Relaxed surfaces of Fe2Co3Si (Cmmm)

Miller indices refer to the conventional cell with roughly a = 4.0 Å, b = 12.0 Å, c = 2.8 Å. A slab's termination, or an adsorbate's site, needn't be the most stable one. Unless it was free, the lattice is the bulk crystal's, which may come from another functional.

A (131) slab (18 Co, 12 Fe and 6 Si atoms, net moment 62.9 μB), relaxed in r2SCAN:
36
Lattice="4.8757 0 0 0.0264 6.8913 0 0 0 24.124" pbc="T T F"
Fe 1.633 1.147 7.049
Fe 4.834 3.435 7.06
Si 3.285 5.714 7.078
Co 4.06 1.106 7.153
Co 2.397 3.476 7.196
Co 0.846 5.702 7.199
Fe 3.234 2.283 9.047
Co 0.795 2.296 9.074
Si 1.634 4.586 9.098
Co 4.075 4.572 9.111
Co 2.435 6.868 9.094
Fe 4.88 6.872 9.058
Fe 1.588 1.137 11.063
Co 4.028 1.141 11.082
Co 2.416 3.417 11.068
Si 4.852 3.415 11.064
Co 0.8 5.706 11.072
Fe 3.241 5.717 11.061
Co 4.028 4.549 13.043
Co 0.764 2.273 13.056
Si 3.204 2.275 13.06
Fe 1.592 4.554 13.061
Co 2.406 6.875 13.052
Fe 4.841 6.865 13.063
Si 1.546 1.105 15.026
Co 3.981 1.118 15.013
Co 0.771 5.714 15.03
Co 2.385 3.395 15.05
Fe 4.822 3.407 15.077
Fe 3.202 5.71 15.066
Co 0.783 2.214 16.928
Co 2.36 6.88 16.926
Co 3.996 4.585 16.971
Si 4.798 6.867 17.046
Fe 3.221 2.256 17.064
Fe 1.547 4.543 17.076

A (010) slab (6 Co, 4 Fe and 2 Si atoms, net moment 21.3 μB), relaxed in r2SCAN with the first 4 atoms held:
12
Lattice="2.8302 0 0 0 3.9702 0 0 0 24.0917" pbc="T T F"
Co 1.415 0 11.06
Si 0 1.985 11.06
Fe 0 0 13.043
Co 1.415 1.985 13.032
Fe 0 1.985 7.078
Co 1.415 0 7.168
Fe 0 0 9.067
Co 1.415 1.985 9.106
Co 1.415 0 15.018
Fe 0 1.985 15.069
Si 0 0 16.973
Co 1.415 1.985 17.018

A (100) slab (18 Co, 12 Fe and 6 Si atoms, net moment 63.4 μB), relaxed in r2SCAN:
36
Lattice="2.8302 0 0 0 11.9231 0 0 0 24.0654" pbc="T T F"
Fe 0 3.994 7.022
Fe 0 7.929 7.022
Co 1.415 1.935 7.106
Co 1.415 9.989 7.106
Si 0 0 7.214
Co 1.415 5.962 7.227
Fe 0 1.99 9.028
Co 1.415 3.969 9.049
Co 1.415 7.955 9.049
Fe 0 9.933 9.028
Si 0 5.962 9.059
Co 1.415 0 9.161
Fe 0 3.972 11.027
Co 1.415 5.962 11.021
Fe 0 7.951 11.027
Si 0 0 11.083
Co 1.415 1.976 11.051
Co 1.415 9.947 11.051
Co 1.415 0 13.044
Fe 0 1.989 13.038
Co 1.415 3.985 13.015
Si 0 5.962 12.983
Co 1.415 7.938 13.015
Fe 0 9.934 13.038
Co 1.415 5.962 14.904
Si 0 0 15.006
Co 1.415 1.993 15.017
Fe 0 3.972 15.038
Fe 0 7.951 15.038
Co 1.415 9.93 15.017
Co 1.415 0 16.838
Si 0 5.962 16.851
Fe 0 1.968 17.043
Co 1.415 4.027 16.96
Co 1.415 7.896 16.96
Fe 0 9.955 17.043

A (121) slab (30 Co, 20 Fe and 10 Si atoms, net moment 104.8 μB), relaxed in r2SCAN:
60
Lattice="4.8757 0 0 -1.59 12.783 0 0 0 24.5408" pbc="T T F"
Fe 1.685 1.334 7.15
Co 4.065 1.267 7.234
Si 1.681 11.861 7.462
Co -0.753 11.909 7.604
Fe 3.214 9.671 7.795
Co 0.774 9.718 7.926
Fe 0.01 7.423 8.121
Co 2.428 7.394 8.231
Si 1.636 5.137 8.505
Co 4.075 5.14 8.605
Co 0.755 2.89 8.826
Fe 3.186 2.906 8.752
Fe -0.018 0.593 9.257
Co 2.425 0.581 9.272
Si 0.027 11.116 9.645
Co 2.464 11.102 9.657
Fe 1.617 8.842 9.938
Co -0.821 8.857 9.958
Co 0.787 6.576 10.315
Fe 3.235 6.574 10.282
Si -0.023 4.315 10.637
Co 2.404 4.313 10.662
Fe 1.576 2.068 10.976
Co 4.007 2.073 11.005
Co -0.804 12.537 11.406
Fe 1.632 12.548 11.4
Co 0.806 10.28 11.76
Si 3.246 10.276 11.758
Fe -0.031 8.022 12.101
Co 2.412 8.036 12.105
Co 4.028 5.738 12.435
Fe 1.595 5.752 12.44
Co 0.757 3.494 12.781
Si 3.194 3.498 12.783
Fe -0.068 1.225 13.141
Co 2.368 1.237 13.135
Co 2.432 11.7 13.536
Fe -0.013 11.705 13.565
Co -0.841 9.461 13.878
Si 1.587 9.459 13.904
Co 0.777 7.198 14.225
Fe 3.204 7.199 14.258
Fe -0.053 4.932 14.602
Co 2.385 4.916 14.583
Si 1.536 2.657 14.896
Co 3.975 2.672 14.884
Co 0.728 0.409 15.269
Fe 3.171 0.397 15.284
Co 0.809 10.884 15.714
Fe 3.253 10.867 15.789
Co 2.365 8.634 15.936
Si -0.072 8.636 16.036
Co 4.012 6.379 16.309
Fe 1.554 6.35 16.42
Co 0.79 4.055 16.615
Fe 3.226 4.103 16.746
Co 2.317 1.865 16.937
Si -0.118 1.913 17.079
Co 2.374 12.506 17.307
Fe -0.121 12.44 17.391

A (151) slab (21 Co, 14 Fe and 7 Si atoms, net moment 73.6 μB), relaxed in r2SCAN with the first 14 atoms held:
42
Lattice="4.8757 0 0 1.6692 8.2906 0 0 0 25.1986" pbc="T T F"
Fe 3.259 7.949 10.951
Co 5.697 7.957 10.959
Co 2.411 1.885 11.5
Si 4.849 1.885 11.5
Fe 3.233 4.111 12.049
Co 5.671 4.103 12.041
Fe 1.616 6.347 12.608
Co 4.054 6.355 12.616
Co 0.769 0.283 13.157
Si 3.206 0.283 13.157
Fe 1.59 2.51 13.706
Co 4.028 2.501 13.699
Fe 4.849 4.746 14.265
Co 2.411 4.754 14.273
Fe 1.535 0.732 7.155
Co 4.033 0.694 7.22
Fe 4.809 2.903 7.64
Co 2.383 2.888 7.774
Si 3.283 5.086 8.187
Co 5.728 5.044 8.305
Fe 1.703 7.288 8.627
Co 4.104 7.32 8.713
Co 0.781 1.283 9.326
Fe 3.224 1.262 9.293
Si 1.627 3.5 9.876
Co 4.066 3.479 9.889
Co 2.456 5.711 10.414
Fe 4.89 5.727 10.368
Si 3.226 6.963 14.807
Co 5.648 6.972 14.806
Co 2.389 0.888 15.348
Fe 4.829 0.898 15.379
Co 0.802 3.15 15.865
Fe 3.22 3.132 15.918
Si 1.561 5.416 16.517
Co 4.017 5.377 16.468
Co 2.45 7.6 16.907
Fe 4.869 7.598 17.052
Co 3.998 1.546 17.488
Fe 1.566 1.533 17.588
Si 4.876 3.692 18.016
Co 2.429 3.798 17.981

A (110) slab (18 Co, 12 Fe and 6 Si atoms, net moment 62.9 μB), relaxed in r2SCAN:
36
Lattice="5.6603 0 0 2.8302 6.2834 0 0 0 25.4405" pbc="T T F"
Si 2.83 6.266 7.404
Co 1.423 1.856 7.785
Co 4.237 1.856 7.785
Fe 2.83 3.792 8.201
Fe 5.66 3.74 8.285
Co 4.261 5.612 9.053
Co 7.059 5.612 9.053
Fe 2.83 1.246 9.556
Fe 5.66 1.265 9.597
Co 4.241 3.158 10.204
Co 7.08 3.158 10.204
Si 2.83 5.028 10.839
Si 5.66 5.019 10.867
Co 1.417 0.619 11.482
Co 4.243 0.619 11.482
Fe 2.83 2.521 12.075
Fe 5.66 2.521 12.084
Co 4.245 4.402 12.72
Co 7.075 4.402 12.72
Fe 0 0 13.357
Fe 2.83 -0.001 13.365
Co 1.417 1.901 13.958
Co 4.243 1.901 13.958
Si 2.83 3.785 14.574
Si 5.66 3.776 14.602
Co 4.249 5.646 15.236
Co 7.071 5.646 15.236
Fe 5.66 1.255 15.843
Fe 2.83 1.275 15.885
Co 4.229 3.191 16.387
Co 7.091 3.191 16.387
Fe 5.66 5.012 17.24
Fe 2.83 5.064 17.156
Co 1.423 0.665 17.656
Co 4.237 0.665 17.656
Si 5.66 2.538 18.037

A (151) slab (21 Co, 14 Fe and 7 Si atoms, net moment 72.8 μB), relaxed in r2SCAN:
42
Lattice="4.8757 0 0 1.6692 8.2906 0 0 0 25.1815" pbc="T T F"
Fe 4.764 2.879 7.148
Co 2.39 2.983 7.293
Si 3.248 5.12 7.63
Co 5.675 5.03 7.763
Fe 1.672 7.317 8.136
Co 4.095 7.271 8.246
Fe 3.256 1.217 8.613
Co 0.813 1.28 8.732
Si 1.616 3.488 9.349
Co 4.056 3.474 9.336
Fe 4.867 5.722 9.833
Co 2.424 5.713 9.86
Fe 3.274 7.961 10.362
Co 5.713 7.956 10.387
Co 2.439 1.874 10.931
Si 4.869 1.864 10.917
Fe 3.234 4.115 11.49
Co 5.671 4.101 11.497
Fe 1.604 6.363 12.051
Co 4.043 6.362 12.065
Co 0.769 0.283 12.591
Si 3.206 0.283 12.591
Fe 1.603 2.494 13.131
Co 4.039 2.494 13.116
Fe 4.848 4.741 13.692
Co 2.411 4.756 13.685
Si 3.213 6.993 14.264
Co 5.643 6.983 14.25
Co 2.369 0.901 14.794
Fe 4.809 0.895 14.82
Co 0.782 3.143 15.322
Fe 3.215 3.135 15.348
Si 1.59 5.369 15.833
Co 4.026 5.383 15.846
Co 2.393 7.577 16.449
Fe 4.826 7.64 16.569
Co 3.987 1.586 16.935
Fe 1.534 1.54 17.045
Co 2.407 3.827 17.418
Si 4.834 3.737 17.552
Co 5.692 5.874 17.889
Fe 3.318 5.978 18.033

A (111) slab (15 Co, 10 Fe and 5 Si atoms, net moment 52.4 μB), relaxed in r2SCAN:
30
Lattice="4.8757 0 0 -1.6164 6.0719 0 0 0 24.7051" pbc="T T F"
Fe 1.686 1.677 7.156
Co 4.051 1.615 7.255
Si 1.649 5.578 7.853
Co -0.783 5.64 7.974
Fe 3.19 3.476 8.475
Co 0.758 3.468 8.564
Fe -0.023 1.288 9.36
Co 2.417 1.281 9.379
Si -0.013 5.187 10.105
Co 2.414 5.19 10.132
Fe 1.578 3.036 10.815
Co 4.009 3.048 10.842
Co 0.781 0.839 11.62
Fe 3.217 0.853 11.613
Co 0.769 4.76 12.353
Si 3.206 4.76 12.353
Fe -0.064 2.595 13.092
Co 2.373 2.609 13.085
Fe 1.576 0.412 13.89
Co 4.02 0.4 13.864
Co -0.876 4.33 14.573
Si 1.551 4.333 14.6
Co 0.737 2.167 15.326
Fe 3.177 2.16 15.345
Co 0.78 6.052 16.141
Fe 3.223 6.044 16.23
Co 2.32 3.88 16.731
Si -0.112 3.942 16.852
Co 3.978 1.833 17.45
Fe 1.467 1.771 17.549

A (132) slab (27 Co, 18 Fe and 9 Si atoms, net moment 95.5 μB), relaxed in r2SCAN with the first 24 atoms held:
54
Lattice="6.8913 0 0 -3.4495 7.6915 0 0 0 24.8884" pbc="T T F"
Si 4.567 1.04 10.234
Fe -1.181 3.602 10.233
Fe -0.026 6.17 10.236
Co 2.28 0.535 10.871
Co 3.414 3.093 10.866
Co -2.344 5.651 10.861
Fe 6.854 0.017 11.497
Fe 1.117 2.584 11.5
Si 2.261 5.146 11.498
Co 5.691 2.065 12.125
Co -0.026 4.641 12.135
Co 1.108 7.199 12.13
Si 3.404 1.56 12.762
Fe 4.548 4.122 12.761
Fe -1.189 6.69 12.763
Co 1.118 1.056 13.399
Co 2.251 3.613 13.394
Co 3.385 6.171 13.389
Fe 5.691 0.537 14.024
Fe -0.045 3.104 14.027
Si 1.099 5.666 14.026
Co 3.395 0.028 14.658
Co 4.529 2.585 14.653
Co -1.188 5.161 14.663
Co 1.092 1.001 7.191
Co 2.272 3.619 7.222
Co 3.399 6.202 7.238
Fe 0.01 3.069 7.73
Fe 1.149 5.647 7.746
Si 5.739 0.505 7.766
Co 3.461 0.048 8.389
Co 4.587 2.51 8.421
Co -1.173 5.133 8.385
Fe 2.288 2.059 8.928
Si 3.473 4.598 8.944
Fe -2.298 7.183 8.953
Co 1.131 4.122 9.631
Co -0.031 1.551 9.65
Co 2.269 6.672 9.666
Si 2.228 2.102 15.264
Fe 3.406 4.643 15.29
Fe -2.362 7.208 15.282
Co -0.07 1.578 15.897
Co 1.072 4.171 15.874
Co 2.203 6.698 15.943
Fe 4.526 1.061 16.576
Si -0.11 6.214 16.582
Fe -1.168 3.635 16.706
Co 2.206 0.585 17.053
Co 3.363 3.107 17.065
Co -2.421 5.713 17.115
Si 1.162 2.584 17.679
Fe 2.215 5.122 17.739
Fe -0.017 0.084 17.762

A (152) slab (27 Co, 18 Fe and 9 Si atoms, net moment 95.2 μB), relaxed in r2SCAN with the first 20 atoms held:
54
Lattice="6.8913 0 0 1.1249 8.3542 0 0 0 24.4275" pbc="T T F"
Co 1.118 4.133 10.376
Fe 5.691 4.925 10.561
Co 3.395 5.713 10.757
Fe 1.099 6.502 10.953
Co 5.672 7.293 11.137
Si 3.386 8.081 11.338
Co 6.866 0.514 11.54
Fe 4.548 1.305 11.724
Co 2.251 2.094 11.92
Fe 6.846 2.882 12.116
Co 4.529 3.674 12.3
Si 2.242 4.461 12.502
Co 6.847 5.248 12.704
Fe 4.529 6.04 12.888
Co 2.233 6.829 13.084
Fe 6.828 7.617 13.28
Co 3.385 0.054 13.464
Si 1.099 0.842 13.665
Co 5.703 1.629 13.867
Fe 3.386 2.42 14.051
Fe 1.113 7.434 7.151
Co 5.786 8.293 7.447
Fe 2.287 0.675 7.524
Co 6.863 1.404 7.742
Si 4.596 2.271 7.856
Co 2.315 3.004 8.162
Fe 6.889 3.798 8.197
Co 4.527 4.547 8.542
Fe 2.25 5.392 8.583
Co 6.832 6.183 8.805
Si 4.533 6.902 8.917
Co 2.268 7.751 9.216
Fe 5.727 0.194 9.439
Co 3.418 0.951 9.634
Fe 1.129 1.776 9.782
Co 5.713 2.565 10.005
Si 3.417 3.325 10.193
Co 1.098 3.224 14.218
Fe 5.678 3.993 14.445
Co 3.358 4.793 14.617
Si 1.06 5.599 14.803
Co 5.659 6.354 14.96
Fe 3.35 7.178 15.255
Co 1.077 7.962 15.395
Fe 4.57 0.399 15.677
Co 2.225 1.164 15.746
Si 6.829 1.973 15.985
Co 4.539 2.769 16.098
Fe 2.235 3.544 16.38
Co 6.831 4.332 16.458
Fe 4.495 5.118 16.756
Co 2.169 5.9 16.833
Si 6.759 6.628 17.012
Co 4.507 7.445 17.247

A (331) slab (27 Co, 18 Fe and 9 Si atoms, net moment 95.8 μB), relaxed in r2SCAN:
54
Lattice="6.2834 0 0 1.2543 9.2885 0 0 0 23.3309" pbc="T T F"
Fe 2.52 5.776 7.148
Fe 4.946 8.834 7.128
Co 1.815 1.096 7.187
Si 6.17 2.478 7.203
Co 4.528 4.174 7.169
Co 6.868 7.223 7.302
Fe 3.773 2.092 8.08
Fe 2.508 8.275 8.13
Co 1.841 3.661 8.169
Co 4.403 6.751 8.225
Co 5.598 0.486 8.286
Si 6.281 5.193 8.283
Fe 3.775 4.649 9.334
Co 3.145 0.031 9.374
Fe 1.249 1.566 9.364
Co 5.646 3.118 9.435
Co 1.891 6.208 9.392
Si 6.279 7.76 9.435
Si 5.033 1.058 10.511
Co 3.158 2.604 10.504
Fe 1.263 4.146 10.508
Co 5.656 5.704 10.545
Fe 3.776 7.257 10.506
Co 1.877 8.796 10.52
Fe 2.515 0.557 11.653
Co 0.616 2.099 11.677
Si 5.029 3.646 11.665
Co 3.159 5.194 11.654
Fe 1.26 6.736 11.678
Co 5.656 8.291 11.665
Fe 6.282 0.035 12.825
Co 4.402 1.588 12.786
Fe 2.512 3.147 12.823
Co 6.9 4.689 12.827
Si 5.026 6.235 12.82
Co 3.152 7.785 12.811
Co 1.884 1.084 13.939
Co 4.412 4.174 13.896
Si 5.034 8.822 13.895
Fe 6.283 2.643 13.997
Fe 2.526 5.727 13.967
Co 6.913 7.262 13.957
Si 3.777 2.1 15.048
Co 4.46 6.807 15.044
Co 5.655 0.542 15.106
Co 1.934 3.632 15.161
Fe 2.521 8.306 15.201
Fe 6.285 5.201 15.251
Co 3.191 0.07 16.029
Si 3.888 4.814 16.128
Co 1.959 6.197 16.144
Fe 1.254 1.517 16.183
Co 5.53 3.118 16.162
Fe 6.367 7.748 16.203
